Relaxed structures from a DFT study of a Si vacancy near the interface of HfO2 on Si(001)

They can include metastable forms and reference structures, such as a clean host or a free molecule. Learned potentials proposed many of the starting structures, and made any amorphous part.

A periodic cell (H4Hf39O90Si103, charge -2), relaxed in HSE06:
236
Lattice="10.8885 0 0 0 10.8885 0 -0.3885 -0.5417 31.6355" pbc="T T T"
O 6.59 9.635 0.05
O 1.431 9.381 0.17
O 1.261 4.167 0.31
Si 7.699 8.412 0.417
Si 0.228 10.472 0.412
Si 2.45 3.064 0.581
Si 5.529 10.809 0.566
Si 5.908 4.958 0.749
Si 0.037 5.197 0.67
Si 2.489 8.26 0.726
Si 7.543 3.187 0.815
Si 1.283 1.313 1.718
Si 9.412 9.472 1.736
Si 6.758 6.802 1.913
Si 4.024 9.548 1.916
Si 6.678 1.375 1.997
Si 9.386 4.049 1.989
Si 4.055 4.083 1.954
Si 1.221 6.765 1.978
Si 2.62 0.027 3.22
Si 8.133 -0.023 3.197
Si 10.799 2.611 3.199
Si 10.713 8.15 3.244
Si 2.664 5.444 3.286
Si 8.116 5.492 3.337
Si 5.354 8.137 3.26
Si 5.298 2.677 3.366
Si 9.452 1.31 4.616
Si 1.278 4.021 4.568
Si 6.711 4.085 4.64
Si 1.236 9.525 4.569
Si 6.744 9.514 4.574
Si 3.943 1.318 4.685
Si 3.987 6.806 4.653
Si 9.457 6.81 4.701
Si 5.361 -0.052 5.972
Si 10.787 -0.035 5.985
Si 2.599 2.701 6.007
Si 8.093 2.697 5.97
Si -0.051 5.397 5.969
Si 5.339 5.426 6.005
Si 2.595 8.161 5.965
Si 8.059 8.171 5.992
Si 1.24 1.333 7.347
Si 6.707 1.338 7.33
Si 9.477 4.049 7.338
Si 6.706 6.8 7.337
Si 3.98 9.482 7.336
Si 3.973 4.059 7.369
Si 1.28 6.766 7.358
Si 9.421 9.507 7.359
Si 8.094 5.433 8.644
Si 2.612 -0.03 8.669
Si 8.056 -0.02 8.71
Si -0.056 2.707 8.743
Si 5.341 2.684 8.71
Si 5.315 8.102 8.716
Si 10.779 8.126 8.7
Si 2.625 5.408 8.757
Si 9.433 1.351 10.05
Si 6.743 4.093 9.998
Si 1.269 9.489 10.039
Si 6.66 9.493 10.045
Si 3.937 1.314 10.054
Si 4.006 6.722 10.138
Si 9.435 6.749 10.062
Si 1.34 4.013 10.178
Si -0.068 0.006 11.38
Si 5.287 -0.034 11.401
Si 8.035 2.71 11.363
Si -0.104 5.383 11.446
Si 2.612 8.129 11.416
Si 8.009 8.109 11.368
Si 5.383 5.308 11.483
Si 2.807 2.705 11.598
Si 6.339 1.673 12.619
Si 9.329 9.572 12.608
Si 1.27 1.349 12.816
Si 9.361 4.063 12.802
Si 1.325 6.705 12.77
Si 6.678 6.758 12.79
Si 3.897 9.515 12.819
Si 4.565 3.742 13.125
Si 7.829 0.193 13.745
Si 10.678 8.135 13.938
Si 2.844 5.263 14.093
Si 5.225 8.074 14.127
Si -0.109 2.739 14.163
Si 7.935 5.342 14.208
Si 2.565 0.005 14.251
Si 6.642 9.64 15.111
Si 9.149 1.393 15.247
Si 6.169 4.002 15.222
Si 9.438 6.752 15.371
Si 1.065 9.456 15.385
Si 4.005 1.387 15.491
Si 1.363 4.086 15.511
Si 3.893 6.739 15.643
Si 8.095 8.373 16.353
Si 10.25 -0.235 16.491
Si 7.385 2.366 16.5
Si 1.934 7.657 16.604
Si 5.455 0.006 16.697
Si 0.332 5.875 16.654
Si 2.94 2.92 16.888
Si 5.119 5.189 17.052
O 9.134 9.52 17.164
O 6.567 1.126 17.264
O 6.972 7.702 17.282
H 7.931 3.193 17.621
O 4.029 4.01 17.646
O 10.539 0.455 17.974
H 2.123 8.056 18.019
O 4.998 9.895 17.976
O -0.041 5.435 18.177
O 2.371 2.384 18.361
O 5.771 5.747 18.476
Hf 5.944 8.016 18.949
Hf 9.173 10.243 19.242
Hf 0.947 1.397 19.394
O 7.667 8.995 19.394
O 3.871 7.898 19.55
O 1.628 10.307 19.509
O 10.53 2.847 19.743
Hf 3.639 10.002 19.658
O 8.028 0.898 19.846
O 8.553 6.176 19.831
Hf 10.077 4.872 19.89
O 4.245 1.075 19.955
O 5.89 3.014 20.023
Hf 3.846 3.193 20.064
O 10.059 8.767 20.261
Hf 6.766 4.984 20.361
O 8.443 3.789 20.547
O 2.411 4.584 20.456
O 5.426 9.764 20.621
O 10.434 0.39 20.735
Hf 6.183 0.951 20.726
O 6.472 7.146 20.691
O 2 1.978 21.035
O 4.752 5.087 20.977
Hf 3.288 6.626 21.085
Hf 8.333 7.853 21.127
Hf 9.164 2.041 21.289
Hf 0.796 9.584 21.423
O 0.272 5.268 21.509
O 1.451 7.649 21.544
O 2.878 10.091 21.602
O 7.563 9.886 21.884
O 7.291 1.959 22.132
O 3.94 2.929 22.168
Hf 1.615 3.801 22.232
O 4.363 7.676 22.289
O 6.832 4.974 22.432
O 9.073 6.355 22.407
O 10.601 2.811 22.525
O 5.213 0.535 22.616
Hf 3.169 0.915 22.651
Hf 5.644 9.116 22.696
O 10.107 8.723 22.807
O 2.986 5.442 22.899
Hf 0.097 6.755 22.958
Hf 4.963 4.526 23.145
O 7.343 7.958 23.233
O 0.977 -0.292 23.256
O 9.142 0.762 23.416
O 1.977 2.237 23.635
Hf 8.559 9.74 23.683
Hf 0.148 1.47 24.042
Hf 6.757 1.499 24.032
O 0.809 5.037 24.026
Hf 7.757 6.005 23.98
O 5.952 3.245 24.3
O 1.581 7.709 24.315
O 3.266 -0.241 24.424
O 6.586 10.367 24.409
O 5.658 5.979 24.489
O 4.918 8.569 24.722
O 9.874 6.642 24.817
Hf 2.566 5.966 24.9
O 3.609 4.215 25.066
O 8.482 4.41 25.188
Hf 1.606 9.589 25.161
O 0.176 2.843 25.507
O 5.087 1.366 25.583
Hf 10.446 4.788 25.73
O 8.772 9.593 25.682
O 0.697 0.406 25.762
O 7.92 1.509 25.759
O 7.585 7.013 25.839
Hf 4.775 10.283 25.803
Hf 5.61 7.247 26.078
Hf 4.303 2.986 26.408
O 1.353 5.606 26.5
O 3.595 6.787 26.477
Hf 9.359 7.761 26.531
O 0.28 8.727 26.666
O 3.033 9.449 26.676
Hf 7.737 3.285 26.834
O 5.875 4.17 26.88
O 6.158 9.187 27.022
Hf 7.962 -0.123 27.279
Hf 0.425 1.814 27.323
O 2.436 2.678 27.344
O 9.723 3.374 27.333
O 9.859 5.982 27.491
O 9.783 0.468 27.845
O 4.438 0.317 27.925
O 7.096 1.717 28.035
Hf 2.231 6.576 28.066
O 6 6.744 28.136
O 8.86 8.877 28.194
O 1.39 0.181 28.508
Hf 3.047 9.869 28.618
O 4.674 2.939 28.745
O 7.774 4.347 28.713
O 3.6 5.256 28.706
Hf -0.128 9.695 28.661
Hf 5.781 4.873 28.874
O 1.604 8.389 28.896
Hf 10.014 4.598 29.01
O 6.922 -0.444 29.126
O 0.457 2.932 29.081
Hf 2.429 3.572 29.177
O 1.129 5.307 29.163
Hf 6.356 8.494 29.179
Hf 5.595 1.15 29.263
O 4.407 8.637 29.379
O 7.486 7.404 30.511
O 10.254 10.186 30.524
O 2.747 2.395 30.749
O 5.412 4.803 30.811
O 4.709 0.215 30.862
O 9.798 5.064 30.928
H 7.379 2.27 30.99
H 2.743 7.034 31.204

A periodic cell (H4Hf39O90Si103, charge -2), relaxed in HSE06:
236
Lattice="10.8885 0 0 0 10.8885 0 -0.3885 -0.5417 31.6355" pbc="T T T"
O 6.602 9.643 0.066
O 1.441 9.388 0.172
O 1.269 4.171 0.315
Si 7.706 8.417 0.418
Si 0.234 10.475 0.41
Si 2.455 3.065 0.583
Si 5.544 10.819 0.576
Si 5.917 4.959 0.747
Si 0.042 5.201 0.669
Si 2.5 8.267 0.723
Si 7.555 3.191 0.817
Si 1.287 1.316 1.719
Si 9.421 9.474 1.736
Si 6.764 6.805 1.911
Si 4.033 9.556 1.915
Si 6.693 1.381 2.005
Si 4.063 4.087 1.953
Si 9.395 4.055 1.992
Si 1.229 6.77 1.973
Si 2.627 0.031 3.218
Si 8.146 -0.02 3.2
Si 10.806 2.616 3.2
Si 10.722 8.153 3.241
Si 2.672 5.45 3.283
Si 8.122 5.498 3.335
Si 5.361 8.142 3.258
Si 5.307 2.682 3.365
Si 9.462 1.314 4.618
Si 1.284 4.028 4.566
Si 6.719 4.089 4.636
Si 1.243 9.53 4.565
Si 6.751 9.518 4.573
Si 3.951 1.323 4.681
Si 3.993 6.814 4.651
Si 9.464 6.814 4.698
Si 5.369 -0.044 5.969
Si 10.799 -0.031 5.983
Si 2.608 2.707 6
Si 8.1 2.703 5.968
Si -0.046 5.403 5.968
Si 5.344 5.429 5.996
Si 2.602 8.171 5.964
Si 8.066 8.174 5.989
Si 1.254 1.339 7.342
Si 6.714 1.346 7.328
Si 9.484 4.052 7.338
Si 6.711 6.798 7.327
Si 3.985 9.497 7.335
Si 3.98 4.065 7.362
Si 1.284 6.774 7.353
Si 9.427 9.513 7.352
Si 8.094 5.432 8.641
Si 2.626 -0.009 8.68
Si 8.066 -0.014 8.702
Si -0.044 2.705 8.735
Si 5.345 2.692 8.708
Si 2.628 5.412 8.746
Si -0.104 8.136 8.694
Si 5.32 8.105 8.695
Si 9.446 1.352 10.044
Si 6.751 4.085 10.003
Si 9.438 6.752 10.047
Si 1.276 9.504 10.032
Si 6.66 9.495 10.017
Si 3.959 1.329 10.075
Si 4.002 6.74 10.118
Si 1.347 4.016 10.168
Si 8.017 8.126 11.336
Si -0.054 0.013 11.386
Si 5.319 -0.035 11.393
Si 8.043 2.693 11.36
Si -0.104 5.382 11.425
Si 2.614 8.144 11.405
Si 5.404 5.357 11.456
Si 2.803 2.717 11.616
Si 6.396 1.624 12.637
Si 9.346 9.553 12.594
Si 1.302 6.727 12.741
Si 1.268 1.365 12.841
Si 9.369 4.055 12.779
Si 6.683 6.799 12.772
Si 3.913 9.525 12.798
Si 4.443 3.934 13.107
Si 7.872 0.16 13.722
Si 10.637 8.09 13.912
Si 7.926 5.347 14.148
Si 2.777 5.362 14.106
Si 5.221 8.093 14.125
Si 2.528 -0.05 14.234
Si -0.124 2.752 14.18
Si 6.628 9.667 15.102
Si 9.121 1.402 15.248
Si 6.138 4.084 15.156
Si 1.002 9.437 15.335
Si 9.4 6.74 15.364
Si 1.351 4.114 15.506
Si 3.866 6.8 15.658
Si 3.259 0.763 16.314
Si 8.074 8.384 16.348
Si 7.295 2.393 16.412
Si 10.235 -0.222 16.487
Si 1.895 7.7 16.61
Si 5.404 -0.047 16.732
Si 0.309 5.892 16.655
Si 2.901 2.984 16.947
Si 5.124 5.246 17.027
O 6.426 1.194 17.165
O 9.124 9.519 17.152
O 6.984 7.665 17.272
H 7.808 3.249 17.526
O 4.072 4.041 17.578
O 10.528 0.445 17.974
H 2.07 8.118 18.02
O 5.161 9.811 18.027
O -0.057 5.437 18.169
O 2.322 2.666 18.482
O 5.773 5.757 18.465
Hf 5.962 7.998 18.95
Hf 0.985 1.393 19.349
Hf 9.184 10.229 19.251
O 7.693 8.959 19.393
O 3.872 7.9 19.542
O 1.605 10.295 19.54
Hf 3.636 10.017 19.605
O 10.532 2.821 19.726
O 8.008 0.877 19.818
O 8.553 6.159 19.84
O 4.236 1.09 19.894
Hf 10.077 4.851 19.886
O 5.882 3.021 20.025
Hf 3.83 3.222 20.093
O 10.069 8.755 20.279
Hf 6.771 4.978 20.371
O 8.442 3.77 20.526
O 2.411 4.633 20.496
O 5.415 9.784 20.62
O 10.434 0.389 20.721
Hf 6.166 0.962 20.707
O 6.474 7.141 20.712
O 1.996 1.98 21.032
O 4.756 5.091 20.983
Hf 3.286 6.638 21.088
Hf 8.333 7.847 21.136
Hf 9.173 2.023 21.267
Hf 0.809 9.587 21.418
O 0.25 5.261 21.514
O 1.454 7.645 21.555
O 2.897 10.099 21.577
O 7.575 9.865 21.876
O 7.299 1.944 22.114
O 3.928 2.932 22.176
Hf 1.604 3.807 22.244
O 4.365 7.681 22.297
O 6.838 4.966 22.435
O 9.071 6.356 22.42
O 10.59 2.805 22.518
O 5.205 0.553 22.605
Hf 3.155 0.91 22.65
Hf 5.642 9.122 22.678
O 10.115 8.724 22.833
O 2.992 5.448 22.914
Hf 0.095 6.757 22.963
Hf 4.963 4.528 23.149
O 0.997 -0.279 23.245
O 7.338 7.956 23.246
O 9.139 0.752 23.419
O 1.968 2.241 23.638
Hf 8.555 9.73 23.687
Hf 0.14 1.468 24.038
Hf 6.759 1.498 24.015
O 0.807 5.034 24.029
Hf 7.754 6.005 23.985
O 5.962 3.244 24.291
O 1.58 7.706 24.325
O 3.265 -0.245 24.422
O 6.575 10.369 24.398
O 5.654 5.976 24.492
O 4.916 8.566 24.724
O 9.874 6.638 24.825
Hf 2.567 5.962 24.905
O 3.61 4.209 25.074
O 8.481 4.407 25.191
Hf 1.605 9.588 25.157
O 0.168 2.838 25.506
O 5.082 1.369 25.578
Hf 10.443 4.785 25.733
O 8.76 9.587 25.688
O 0.688 0.401 25.758
O 7.913 1.503 25.758
O 7.58 7.004 25.85
Hf 4.777 10.282 25.794
Hf 5.605 7.247 26.076
Hf 4.295 2.976 26.416
O 1.35 5.595 26.504
O 3.593 6.783 26.485
Hf 9.353 7.757 26.535
O 0.274 8.727 26.671
O 3.032 9.444 26.669
Hf 7.731 3.28 26.826
O 5.87 4.163 26.881
O 6.157 9.189 27.023
Hf 7.957 -0.123 27.277
Hf 0.418 1.809 27.32
O 2.427 2.672 27.348
O 9.716 3.368 27.334
O 9.857 5.977 27.497
O 9.78 0.463 27.846
O 4.431 0.319 27.924
O 7.092 1.717 28.036
Hf 2.222 6.566 28.068
O 5.99 6.744 28.139
O 8.856 8.872 28.2
O 1.388 0.176 28.505
Hf 3.042 9.863 28.605
O 4.667 2.938 28.747
O 7.769 4.346 28.713
O 3.592 5.251 28.715
Hf -0.132 9.69 28.657
Hf 5.777 4.87 28.87
O 1.604 8.381 28.896
Hf 10.004 4.592 29.009
O 6.921 -0.443 29.127
O 0.449 2.925 29.084
Hf 2.421 3.566 29.179
O 1.121 5.299 29.169
Hf 6.359 8.496 29.173
Hf 5.591 1.149 29.261
O 4.414 8.658 29.392
O 7.487 7.409 30.513
O 10.255 10.184 30.526
O 2.746 2.39 30.751
O 5.418 4.8 30.812
O 4.729 0.238 30.881
O 9.796 5.062 30.932
H 7.396 2.272 30.997
H 2.753 7.041 31.202

A periodic cell (H4Hf39O90Si103, charge +1, net moment 1 μB), relaxed in HSE06:
236
Lattice="10.8885 0 0 0 10.8885 0 -0.3885 -0.5417 31.6355" pbc="T T T"
O 1.397 9.373 0.195
O 1.249 4.152 0.303
Si 7.678 8.39 0.415
Si 0.214 10.486 0.438
Si 5.405 10.716 0.468
Si 2.452 3.069 0.58
Si 0.03 5.18 0.683
Si 2.443 8.233 0.733
Si 7.505 3.182 0.781
Si 5.885 4.967 0.757
Si 1.287 1.316 1.725
Si 9.379 9.478 1.726
Si 6.596 1.337 1.879
Si 6.749 6.795 1.925
Si 3.983 9.505 1.925
Si 9.364 4.024 1.97
Si 4.035 4.098 1.962
Si 1.19 6.747 1.996
Si 8.078 -0.014 3.146
Si 2.612 0.022 3.221
Si 10.789 2.607 3.192
Si 10.687 8.153 3.235
Si 5.288 2.657 3.323
Si 2.648 5.448 3.3
Si 8.114 5.479 3.327
Si 5.344 8.127 3.265
Si 9.423 1.303 4.584
Si 1.264 4.019 4.566
Si 6.708 4.063 4.612
Si 1.222 9.519 4.559
Si 6.733 9.518 4.559
Si 3.947 1.317 4.669
Si 3.977 6.806 4.66
Si 9.45 6.803 4.692
Si 5.367 -0.041 5.959
Si 10.772 -0.035 5.963
Si 2.603 2.703 5.988
Si 8.097 2.698 5.957
Si -0.052 5.402 5.966
Si 5.339 5.412 5.981
Si 2.591 8.172 5.965
Si 8.056 8.173 5.973
Si 1.253 1.328 7.322
Si 6.717 1.341 7.32
Si 9.487 4.045 7.332
Si 6.709 6.79 7.308
Si 3.988 9.504 7.322
Si 9.42 9.504 7.345
Si 3.977 4.058 7.354
Si 1.28 6.769 7.351
Si 8.099 5.433 8.628
Si 2.638 -0.004 8.671
Si 8.067 -0.013 8.699
Si -0.024 2.702 8.725
Si 5.351 2.69 8.696
Si 2.639 5.415 8.741
Si -0.101 8.137 8.688
Si 5.329 8.114 8.673
Si 9.471 1.343 10.03
Si 6.739 4.097 9.986
Si 9.441 6.751 10.037
Si 1.29 9.509 10.012
Si 6.665 9.498 10.017
Si 3.975 1.342 10.08
Si 4.005 6.771 10.093
Si 1.367 4.016 10.167
Si 8.108 2.756 11.319
Si 8.031 8.129 11.332
Si 5.282 -0.063 11.41
Si -0.013 0.017 11.378
Si -0.082 5.387 11.411
Si 5.41 5.402 11.422
Si 2.626 8.165 11.399
Si 2.808 2.698 11.635
Si 6.689 1.404 12.547
Si 9.449 9.491 12.566
Si 1.331 6.728 12.718
Si 9.414 4.063 12.782
Si 6.696 6.804 12.761
Si 1.298 1.34 12.881
Si 3.899 9.514 12.855
Si 4.351 4.065 13.067
Si 8.08 0.06 13.783
Si 10.681 8.034 13.91
Si 7.943 5.341 14.116
Si 2.742 5.419 14.146
Si 5.232 8.075 14.131
Si -0.092 2.739 14.179
Si 2.5 -0.092 14.33
Si 6.169 4.028 15.072
Si 6.703 9.616 15.052
Si 9.237 1.381 15.324
Si 9.422 6.705 15.365
Si 0.986 9.352 15.385
Si 1.336 4.112 15.511
Si 3.874 6.816 15.692
Si 8.098 8.337 16.344
Si 3.373 0.751 16.416
Si 7.38 2.404 16.378
Si 10.276 10.586 16.58
Si 5.567 -0.064 16.671
Si 0.286 5.846 16.7
Si 1.877 7.639 16.686
Si 2.835 3.006 17
Si 5.113 5.196 16.976
O 6.541 1.189 17.132
O 7.01 7.559 17.217
O 9.086 9.497 17.191
H 7.831 3.319 17.472
O 4.063 4.005 17.518
O 2.668 0.062 17.778
O 5.266 9.772 17.928
O 10.659 0.229 18.1
H 1.994 8.091 18.095
O -0.109 5.379 18.198
O 5.776 5.676 18.413
O 2.254 2.682 18.507
Hf 5.949 7.86 18.871
Hf 9.078 10.2 19.291
O 7.607 8.895 19.386
Hf 3.737 10.054 19.372
Hf 1.079 1.296 19.455
O 3.889 7.917 19.482
O 10.598 2.732 19.776
O 7.97 0.869 19.852
O 4.22 1.126 19.936
Hf 10.078 4.774 19.935
O 8.523 6.077 19.916
O 5.87 3.016 20.09
Hf 3.814 3.247 20.18
O 1.98 10.35 20.324
Hf 6.776 4.908 20.428
O 9.932 8.719 20.38
O 2.399 4.679 20.536
O 8.462 3.687 20.581
O 10.41 0.318 20.689
O 6.381 7.071 20.675
O 5.308 9.868 20.656
Hf 6.137 0.973 20.783
O 4.748 5.117 21.022
O 2.033 2.059 21.108
Hf 3.289 6.704 21.107
Hf 8.188 7.792 21.171
Hf 9.199 1.955 21.341
Hf 0.555 9.516 21.537
O 0.223 5.272 21.562
O 1.434 7.682 21.589
O 7.551 9.86 21.877
O 7.309 1.895 22.217
O 3.944 2.974 22.245
Hf 1.607 3.89 22.301
O 4.22 7.924 22.279
O -0.252 2.806 22.54
O 6.859 4.955 22.476
O 9.082 6.436 22.479
O 5.116 0.546 22.649
Hf 3.075 1.018 22.747
Hf 5.627 9.208 22.763
O 3.018 5.546 22.94
O 1.223 -0.085 23.005
Hf 0.104 6.756 23.045
O 10.208 8.786 23.061
Hf 4.957 4.587 23.207
O 7.306 7.965 23.236
O 9.294 0.675 23.341
Hf 8.527 9.751 23.749
O 2.042 2.331 23.751
Hf 7.785 6.007 24.044
Hf 0.183 1.477 24.063
Hf 6.679 1.54 24.113
O 0.845 5.051 24.068
O 3.268 -0.282 24.438
O 5.895 3.289 24.393
O 1.606 7.741 24.366
O 6.599 10.393 24.405
O 5.689 6.027 24.511
O 4.938 8.6 24.78
O 9.912 6.63 24.881
Hf 2.594 6.021 24.977
O 3.629 4.282 25.086
O 8.514 4.42 25.233
Hf 1.668 9.537 25.335
O 0.194 2.835 25.527
O 5.048 1.36 25.601
O 0.699 0.363 25.715
O 7.931 1.526 25.73
O 8.79 9.6 25.728
Hf 10.489 4.794 25.797
O 7.624 7.05 25.847
Hf 4.748 10.288 25.9
Hf 5.654 7.278 26.128
Hf 4.352 3.039 26.408
O 3.635 6.845 26.52
O 1.386 5.667 26.563
Hf 9.386 7.763 26.599
O 0.318 8.708 26.752
O 3.044 9.499 26.807
Hf 7.788 3.284 26.878
O 5.935 4.187 26.909
O 6.201 9.21 27.052
Hf 7.993 -0.148 27.337
O 2.493 2.7 27.344
Hf 0.475 1.811 27.356
O 9.773 3.383 27.363
O 9.87 5.983 27.537
O 9.82 0.486 27.852
O 4.486 0.305 27.971
O 7.095 1.683 28.021
O 6.11 6.737 28.142
Hf 2.317 6.644 28.153
O 8.888 8.903 28.236
O 1.43 0.209 28.52
O 3.666 5.265 28.699
Hf -0.076 9.726 28.717
O 4.728 2.941 28.769
O 7.818 4.308 28.756
Hf 5.844 4.882 28.908
Hf 3.129 9.925 28.859
O 1.643 8.458 29
O 0.521 2.947 29.083
Hf 10.079 4.608 29.05
O 6.934 -0.448 29.197
Hf 2.493 3.595 29.183
O 1.192 5.337 29.198
Hf 6.369 8.476 29.224
Hf 5.631 1.16 29.294
O 4.383 8.45 29.271
O 7.511 7.37 30.519
O 10.265 10.243 30.552
O 4.462 -0.032 30.683
O 2.789 2.411 30.763
O 5.401 4.836 30.827
H 7.325 2.3 30.937
O 9.807 5.085 30.946
H 2.705 7.022 31.206
O 6.123 9.023 31.602

A periodic cell (H4Hf39O90Si103, charge -3, net moment 1 μB), relaxed in HSE06:
236
Lattice="10.8885 0 0 0 10.8885 0 -0.3885 -0.5417 31.6355" pbc="T T T"
O 1.365 9.345 0.182
O 1.224 4.147 0.3
Si 7.652 8.383 0.41
Si 0.19 10.468 0.425
Si 5.394 10.72 0.474
Si 2.427 3.064 0.585
Si 0.007 5.179 0.683
Si 2.418 8.222 0.745
Si 7.469 3.171 0.798
Si 5.859 4.959 0.758
Si 1.258 1.303 1.714
Si 9.353 9.467 1.721
Si 6.566 1.325 1.901
Si 6.721 6.789 1.922
Si 3.958 9.507 1.921
Si 9.338 4.022 1.967
Si 4.01 4.086 1.964
Si 1.162 6.738 2.008
Si 8.053 -0.028 3.143
Si 2.579 0.015 3.213
Si 10.755 2.591 3.176
Si 10.648 8.141 3.233
Si 5.247 2.642 3.328
Si 2.622 5.433 3.296
Si 8.083 5.473 3.321
Si 5.309 8.115 3.256
Si 9.391 1.292 4.579
Si 1.231 4.001 4.558
Si 6.67 4.054 4.607
Si 1.186 9.511 4.553
Si 6.698 9.506 4.554
Si 3.903 1.301 4.678
Si 3.947 6.79 4.657
Si 9.413 6.793 4.698
Si 5.322 -0.062 5.949
Si 10.729 -0.045 5.948
Si 8.059 2.679 5.937
Si 10.801 5.387 5.946
Si 2.555 8.15 5.943
Si 2.559 2.683 5.984
Si 5.301 5.404 5.973
Si 8.015 8.159 5.964
Si 1.192 1.317 7.316
Si 6.676 1.324 7.304
Si 3.938 4.043 7.343
Si 9.442 4.034 7.308
Si 1.247 6.752 7.336
Si 6.667 6.783 7.309
Si 3.943 9.471 7.312
Si 9.382 9.492 7.333
Si 2.574 -0.041 8.633
Si 8.067 5.426 8.609
Si 8.026 -0.029 8.68
Si -0.095 2.695 8.711
Si 5.311 2.671 8.677
Si 2.598 5.398 8.726
Si 5.281 8.088 8.683
Si 10.747 8.114 8.668
Si 3.902 1.303 10.019
Si 9.401 1.34 10.029
Si 6.717 4.085 9.964
Si 9.407 6.74 10.036
Si 1.239 9.477 10.014
Si 6.63 9.483 10.015
Si 1.305 4.004 10.142
Si 3.978 6.713 10.111
Si 8.009 2.709 11.341
Si 7.986 8.104 11.342
Si -0.092 -0.001 11.359
Si 5.255 -0.042 11.37
Si -0.128 5.377 11.419
Si 2.588 8.12 11.392
Si 5.365 5.305 11.451
Si 2.777 2.698 11.556
Si 6.311 1.664 12.594
Si 9.307 9.565 12.591
Si 1.31 6.691 12.75
Si 1.256 1.341 12.795
Si 9.346 4.056 12.786
Si 6.665 6.747 12.77
Si 3.88 9.505 12.799
Si 4.543 3.726 13.069
Si 7.812 0.193 13.736
Si 10.667 8.128 13.92
Si -0.117 2.732 14.148
Si 2.841 5.246 14.075
Si 5.219 8.068 14.11
Si 2.556 0 14.237
Si 7.925 5.338 14.198
Si 6.638 9.631 15.106
Si 9.146 1.386 15.241
Si 6.171 3.995 15.223
Si 9.438 6.745 15.36
Si 1.059 9.446 15.37
Si 3.999 1.366 15.501
Si 1.364 4.074 15.505
Si 3.899 6.722 15.627
Si 8.105 8.373 16.347
Si 10.256 -0.237 16.491
Si 7.392 2.364 16.503
Si 0.333 5.867 16.649
Si 1.938 7.647 16.586
Si 5.461 -0.003 16.7
Si 2.951 2.917 16.89
Si 5.136 5.184 17.053
O 9.138 9.52 17.17
O 6.571 1.12 17.265
O 6.99 7.701 17.288
H 7.951 3.168 17.635
O 4.043 4.006 17.652
O 10.557 0.449 17.979
H 2.141 8.049 18
O 5.022 9.886 17.991
O -0.035 5.433 18.178
O 2.383 2.392 18.372
O 5.781 5.748 18.484
Hf 5.963 8.014 18.949
Hf 9.189 10.247 19.252
Hf 0.966 1.401 19.402
O 7.683 8.998 19.404
O 1.654 10.316 19.527
O 3.893 7.908 19.567
Hf 3.667 10.013 19.674
O 10.551 2.852 19.758
O 8.048 0.904 19.865
Hf 10.103 4.878 19.904
O 8.577 6.179 19.851
O 4.272 1.086 19.959
O 5.912 3.024 20.046
Hf 3.865 3.201 20.076
O 10.074 8.779 20.286
Hf 6.789 4.99 20.377
O 2.437 4.598 20.471
O 8.468 3.795 20.568
O 5.449 9.781 20.645
O 10.455 0.398 20.746
Hf 6.204 0.962 20.748
O 6.491 7.146 20.694
O 2.022 1.988 21.047
O 4.777 5.099 20.998
Hf 3.32 6.644 21.108
Hf 8.344 7.862 21.141
Hf 9.19 2.045 21.311
Hf 0.823 9.603 21.446
O 0.298 5.282 21.526
O 1.481 7.665 21.561
O 2.908 10.1 21.618
O 7.593 9.897 21.898
O 7.317 1.964 22.159
O 3.958 2.943 22.183
Hf 1.645 3.817 22.249
O 4.397 7.692 22.313
O 9.107 6.378 22.426
O -0.259 2.826 22.54
O 6.862 4.982 22.451
O 5.229 0.549 22.637
Hf 3.181 0.92 22.679
Hf 5.67 9.143 22.725
O 10.155 8.748 22.841
O 3.013 5.462 22.918
Hf 0.131 6.776 22.978
Hf 4.986 4.543 23.162
O 7.369 7.968 23.238
O 1.03 -0.248 23.26
O 9.183 0.771 23.427
O 2.007 2.263 23.657
Hf 8.589 9.755 23.702
O 0.845 5.059 24.05
Hf 7.796 6.016 23.998
Hf 0.179 1.49 24.064
Hf 6.775 1.506 24.062
O 5.95 3.249 24.325
O 1.619 7.74 24.336
O 6.626 10.375 24.414
O 3.298 -0.228 24.455
O 5.701 5.991 24.508
O 9.917 6.659 24.837
O 4.947 8.593 24.755
Hf 2.597 5.999 24.928
O 3.641 4.248 25.084
O 8.523 4.426 25.217
Hf 1.651 9.607 25.22
O 0.221 2.866 25.529
O 5.118 1.366 25.609
O 8.812 9.614 25.701
O 0.726 0.424 25.78
O 7.949 1.52 25.777
Hf 10.493 4.814 25.759
O 7.632 7.045 25.835
Hf 4.782 10.292 25.863
Hf 5.659 7.264 26.093
Hf 4.352 3.009 26.409
O 1.397 5.663 26.535
O 3.642 6.827 26.487
Hf 9.4 7.782 26.554
O 0.321 8.742 26.694
O 3.048 9.512 26.753
Hf 7.791 3.285 26.864
O 5.93 4.166 26.9
O 6.206 9.199 27.045
Hf 7.999 -0.133 27.316
Hf 0.471 1.831 27.347
O 2.493 2.697 27.357
O 9.772 3.394 27.356
O 9.887 6.002 27.51
O 4.501 0.318 27.949
O 9.819 0.496 27.858
O 7.122 1.702 28.058
Hf 2.324 6.643 28.108
O 6.091 6.73 28.125
O 8.902 8.904 28.209
O 1.431 0.217 28.538
O 7.82 4.334 28.74
O 3.666 5.267 28.69
Hf -0.075 9.724 28.687
O 4.727 2.939 28.775
Hf 3.117 9.924 28.762
Hf 5.839 4.876 28.899
O 1.636 8.447 28.949
Hf 10.082 4.628 29.029
O 0.517 2.97 29.089
O 6.935 -0.456 29.177
Hf 2.487 3.603 29.186
O 1.195 5.352 29.176
Hf 6.351 8.475 29.201
Hf 5.638 1.156 29.297
O 4.37 8.463 29.258
O 7.483 7.369 30.506
O 10.254 10.215 30.529
O 4.491 -0.005 30.688
O 2.769 2.423 30.763
O 5.398 4.825 30.819
H 7.27 2.284 30.946
O 9.809 5.089 30.929
H 2.676 7.005 31.217
O 6.105 9.022 31.596
